Relaxed point defects in TiZr4Ge3 (I4/mcm)

Each is one defect in a periodic cell, named by the atoms that it adds and removes. Nearby atoms may have rearranged, and its site needn't be the most stable one. Unless it was free, the lattice is the bulk crystal's, which may come from another functional.

One Zr vacancy (Ge24Ti8Zr31), relaxed in r2SCAN:
63
Lattice="10.6277 -0.0054 0.001 -0.001 0.0014 -10.6597 10.6228 10.6219 5.3294" pbc="T T T"
Ge 10.599 0.025 -9.357
Zr 2.303 0.862 -7.992
Zr 9.721 2.313 -8.022
Zr 4.432 2.991 -8.02
Ge 12.253 3.661 -7.982
Zr 7.639 4.464 -7.983
Ge 6.915 1.683 -7.904
Ge 10.608 0 -6.676
Ge 5.305 5.301 -6.667
Ti 10.599 5.314 -6.683
Zr 8.306 0.863 -5.328
Ge 3.65 1.645 -5.329
Zr 11.478 2.297 -5.329
Zr 6.165 2.996 -5.331
Ge 8.983 3.666 -5.327
Zr 13.614 4.439 -5.329
Zr 7.62 6.163 -5.332
Ge 12.233 6.955 -5.329
Zr 15.018 7.583 -5.329
Zr 9.751 8.3 -5.33
Ge 17.534 8.945 -5.329
Zr 12.931 9.763 -5.33
Ge 10.608 -0.001 -3.981
Ge 5.306 5.302 -3.994
Ti 10.602 5.314 -3.974
Ti 15.896 10.609 -3.998
Ge 6.915 1.682 -2.757
Zr 18.897 9.828 -2.782
Zr 2.303 0.861 -2.667
Ge 12.253 3.659 -2.676
Zr 7.64 4.464 -2.679
Zr 13.642 6.171 -2.652
Ge 8.982 7 -2.654
Zr 16.815 7.626 -2.676
Zr 11.497 8.333 -2.676
Ge 14.291 8.972 -2.661
Zr 9.721 2.311 -2.633
Zr 4.432 2.992 -2.641
Ti 10.63 5.34 -1.361
Ge 10.6 0.024 -1.3
Ge 5.343 5.27 -1.314
Ti 15.924 10.612 -1.302
Ge 3.713 1.663 0
Zr 11.539 2.318 0.001
Zr 6.386 2.842 -0.002
Ge 9.055 3.695 -0.001
Zr 13.633 4.454 0.001
Zr 7.646 6.171 0
Ge 12.266 6.956 0
Zr 15.078 7.591 0.001
Zr 9.758 8.321 -0.001
Ge 17.596 8.959 0.001
Zr 12.925 9.745 -0.001
Ge 5.343 5.269 1.312
Ti 15.922 10.611 1.301
Ti 10.633 5.338 1.36
Zr 13.642 6.169 2.653
Ge 8.983 6.999 2.653
Zr 16.816 7.625 2.678
Zr 11.498 8.332 2.675
Ge 14.291 8.971 2.662
Zr 18.896 9.826 2.783
Ti 15.899 10.606 3.999

One Ti vacancy (Ge24Ti7Zr32, net moment 0.2 μB), relaxed in r2SCAN:
63
Lattice="10.6277 -0.0054 0.001 -0.001 0.0014 -10.6597 10.6228 10.6219 5.3294" pbc="T T T"
Ti 5.312 0 -9.353
Zr 2.315 0.866 -7.998
Ge 6.947 1.63 -7.991
Zr 9.749 2.276 -7.989
Zr 4.444 2.997 -7.993
Ge 12.273 3.66 -7.995
Zr 7.601 4.434 -7.991
Ti 10.624 5.312 -6.798
Ge 0.005 0 -6.666
Ge 5.31 5.312 -6.665
Ti 5.31 -0.002 -6.64
Ge 9.007 3.69 -5.379
Ge 12.243 6.93 -5.379
Zr 8.321 0.876 -5.338
Ge 3.668 1.65 -5.326
Zr 11.493 2.315 -5.335
Zr 6.194 3.008 -5.335
Zr 13.621 4.446 -5.333
Zr 7.627 6.174 -5.335
Zr 15.056 7.612 -5.332
Zr 9.756 8.302 -5.337
Ge 17.581 8.971 -5.326
Zr 12.93 9.743 -5.343
Ti 5.314 -0.002 -4.026
Ge 10.627 0.004 -3.999
Ge 5.311 5.312 -4.001
Ti 10.627 5.309 -4.002
Ge 10.622 10.614 -4.001
Zr 2.309 0.874 -2.661
Ge 6.946 1.637 -2.676
Zr 9.755 2.313 -2.665
Zr 4.435 3.003 -2.667
Zr 7.627 4.444 -2.669
Zr 13.623 6.173 -2.666
Zr 16.814 7.615 -2.665
Zr 11.494 8.304 -2.667
Ge 14.304 8.981 -2.674
Zr 18.94 9.743 -2.66
Ge 12.246 3.684 -2.627
Ge 9.004 6.932 -2.629
Ti 5.318 -0.002 -1.314
Ge 10.621 -0.005 -1.335
Ge 5.312 5.311 -1.338
Ti 10.624 5.307 -1.214
Zr 8.315 0.868 0
Ge 3.669 1.642 -0.009
Zr 11.499 2.279 -0.009
Zr 6.186 3.001 -0.01
Ge 8.983 3.665 -0.003
Zr 13.646 4.434 -0.011
Zr 7.604 6.184 -0.013
Ge 12.267 6.952 -0.003
Zr 15.064 7.615 -0.007
Zr 9.751 8.337 -0.011
Ge 17.582 8.975 -0.009
Zr 12.933 9.749 -0.004
Ge 5.311 5.311 1.329
Zr 13.65 6.184 2.671
Ge 8.976 6.958 2.665
Zr 16.805 7.621 2.668
Zr 11.5 8.34 2.667
Ge 14.303 8.989 2.666
Zr 18.933 9.752 2.663

One Ge vacancy (Ge23Ti8Zr32, net moment 3.4 μB), relaxed in r2SCAN:
63
Lattice="10.6277 -0.0054 0.001 -0.001 0.0014 -10.6597 10.6228 10.6219 5.3294" pbc="T T T"
Ti 5.312 0.001 -9.355
Zr 2.31 0.854 -8.023
Ge 6.951 1.632 -7.993
Zr 9.76 2.296 -8.022
Zr 4.438 2.992 -7.993
Ge 12.268 3.66 -7.988
Zr 7.623 4.432 -7.992
Ge 0.002 0.001 -6.756
Ge 5.31 5.312 -6.663
Ti 10.617 5.309 -6.69
Ti 5.315 -0.002 -6.649
Zr 8.322 0.865 -5.337
Ge 3.663 1.643 -5.332
Zr 11.49 2.301 -5.338
Zr 6.184 3.002 -5.333
Ge 8.988 3.667 -5.332
Zr 13.623 4.438 -5.328
Zr 7.631 6.183 -5.335
Ge 12.256 6.943 -5.339
Zr 15.053 7.619 -5.331
Zr 9.768 8.314 -5.298
Ge 17.586 8.973 -5.332
Zr 12.92 9.76 -5.302
Ge -0.001 0 -3.997
Ti 5.312 -0.002 -4.014
Ti 10.626 5.3 -3.979
Ge 15.938 5.31 -3.997
Zr 2.308 0.863 -2.654
Ge 6.952 1.631 -2.66
Zr 9.755 2.297 -2.654
Zr 4.447 2.997 -2.664
Ge 12.273 3.656 -2.664
Zr 7.622 4.434 -2.667
Zr 13.623 6.187 -2.66
Ge 8.982 6.954 -2.66
Zr 16.813 7.626 -2.662
Zr 11.486 8.318 -2.699
Ge 14.3 8.986 -2.663
Zr 18.942 9.763 -2.691
Ti 5.313 -0.004 -1.3
Ge 5.312 5.312 -1.333
Ti 10.627 5.307 -1.349
Ge 10.626 -0.004 -1.238
Zr 8.329 0.859 0.033
Ge 3.664 1.647 -0.004
Zr 11.483 2.309 0.029
Zr 6.196 2.999 -0.002
Ge 8.993 3.673 -0.002
Zr 13.619 4.437 -0.006
Zr 7.628 6.179 0
Ge 12.262 6.95 0.001
Zr 15.066 7.616 0
Zr 9.76 8.316 -0.013
Ge 17.587 8.974 -0.002
Zr 12.928 9.751 -0.008
Ge 5.311 5.308 1.332
Ti 10.626 5.315 1.36
Zr 13.629 6.183 2.664
Ge 8.974 6.964 2.665
Zr 16.801 7.622 2.668
Zr 11.495 8.323 2.675
Ge 14.296 8.987 2.67
Zr 18.94 9.756 2.676
